Relaxed structures: Zn0.125Cd0.875Se/Cd0.375Mg0.625S0.3125Se0.6875 on Zn0.25Cd0.75Se(001)

Each layer is strained to the substrate's lattice, and an alloy is one quasirandom cell.

Bulk Cd0.375Mg0.625S0.3125Se0.6875, strained in its (001) plane (6 Cd, 10 Mg, 5 S and 11 Se atoms), relaxed in r2SCAN+rVV10:
32
Lattice="8.4825 0 0 0 8.4825 0 0 0 11.5687" pbc="T T T"
Mg 4.243 0.068 0.592
Mg 4.235 4.179 0.637
Cd 8.476 8.472 0.634
Mg 0.006 4.243 0.688
Se 2.129 4.282 2.1
Se 6.354 4.277 2.104
Se 6.299 8.448 2.142
Se 2.18 8.461 2.131
Cd 2.075 2.142 3.646
Mg 2.125 6.359 3.595
Mg 6.335 6.351 3.629
Cd 6.415 2.129 3.66
Se 0.004 6.353 5.05
S 0.012 2.134 5.135
Se 4.218 6.285 5.083
Se 4.237 2.181 5.162
Cd 0.062 0.04 6.582
Cd 0.006 4.205 6.627
Mg 4.235 4.251 6.649
Cd 4.19 8.454 6.586
S 2.184 4.221 8.011
S 6.299 4.225 8.001
S 2.127 0.015 8.09
Se 6.365 0.018 8.082
Mg 2.143 6.337 9.293
Mg 2.201 2.141 9.365
Mg 6.284 2.209 9.422
Mg 6.341 6.277 9.354
Se 0.015 2.191 10.734
Se 0.017 6.282 10.717
S 4.23 2.141 10.8
Se 4.228 6.348 10.799

A superlattice of the two layers (29 Cd, 15 Mg, 6 S, 42 Se and 4 Zn atoms), relaxed in r2SCAN:
96
Lattice="8.4825 0 0 0 8.4825 0 0 0 35.7788" pbc="T T T"
Zn 8.446 0.073 0.746
Cd 8.445 4.202 0.716
Cd 4.274 0.003 0.82
Cd 4.278 4.251 0.813
Se 1.989 0.013 2.163
Se 6.488 0.12 2.285
Se 2.095 4.248 2.264
Se 6.389 4.135 2.383
Cd 2.106 2.099 3.783
Zn 6.391 2.103 3.778
Cd 2.082 6.403 3.768
Cd 6.394 6.396 3.769
Se 4.358 2.11 5.204
Se 8.375 2.123 5.248
Se 4.236 6.367 5.298
Se 0 6.364 5.366
Cd 4.258 0.024 6.839
Cd 4.259 4.213 6.845
Cd 8.467 0.037 6.866
Cd 8.468 4.208 6.875
Se 2.125 0.009 8.406
Se 6.357 0 8.435
Se 2.12 4.239 8.437
Se 6.363 4.242 8.465
Cd 2.088 2.107 10.003
Cd 6.392 2.104 10.013
Cd 2.087 6.383 10.016
Cd 6.387 6.379 10.023
Se 4.239 2.116 11.518
Se 0 2.012 11.63
Se 4.243 6.365 11.555
Se 8.47 6.481 11.663
Cd 4.269 0.02 13.108
Zn 8.462 0.026 13.097
Cd 4.274 4.221 13.087
Cd 8.46 4.231 13.087
Se 2.011 0.009 14.499
Se 6.476 0.118 14.592
Se 2.131 4.238 14.602
Se 6.362 4.127 14.695
Cd 2.117 2.091 16.126
Zn 6.385 2.096 16.096
Cd 2.124 6.397 16.101
Cd 6.367 6.395 16.072
Se 4.369 2.092 17.558
Se 8.368 2.15 17.566
Se 8.478 6.314 17.642
Se 4.254 6.386 17.664
Mg 4.279 4.213 19.037
Mg 4.273 0.026 19.09
Cd 8.456 0.009 19.12
Mg 8.454 4.218 19.082
Se 2.129 4.265 20.464
Se 6.36 4.283 20.55
Se 6.302 8.441 20.648
Se 2.182 8.458 20.58
Mg 2.131 6.323 22.009
Cd 6.406 2.149 22.124
Cd 2.079 2.161 22.071
Mg 6.355 6.333 22.091
Se 0.028 6.341 23.489
Se 4.216 6.271 23.509
S 0.02 2.137 23.574
Se 4.223 2.189 23.611
Cd 0.06 0.036 25.019
Cd 4.186 8.445 25.013
Cd 0.011 4.202 25.077
Mg 4.232 4.257 25.091
S 2.191 4.223 26.45
S 6.293 4.221 26.433
S 2.13 0.012 26.528
Se 6.357 0.012 26.519
Mg 2.147 6.337 27.724
Mg 2.207 2.142 27.791
Mg 6.332 6.267 27.786
Mg 6.272 2.21 27.854
Se 0.016 2.203 29.141
Se 0.016 6.259 29.121
S 4.221 2.154 29.24
Se 4.221 6.328 29.233
Mg 4.229 0.063 30.565
Cd 0.004 8.464 30.576
Mg 0.017 4.241 30.678
Mg 4.213 4.178 30.673
Se 6.372 4.28 32.097
Se 2.169 8.432 32.093
Se 6.305 8.44 32.062
Se 2.099 4.286 32.154
Cd 2.024 2.088 33.637
Cd 6.445 2.097 33.602
Mg 2.097 6.388 33.639
Mg 6.37 6.381 33.578
Se 4.26 6.368 35.016
Se 4.247 2.127 35.056
Se 8.445 6.494 35.102
S 8.462 2.001 35.164
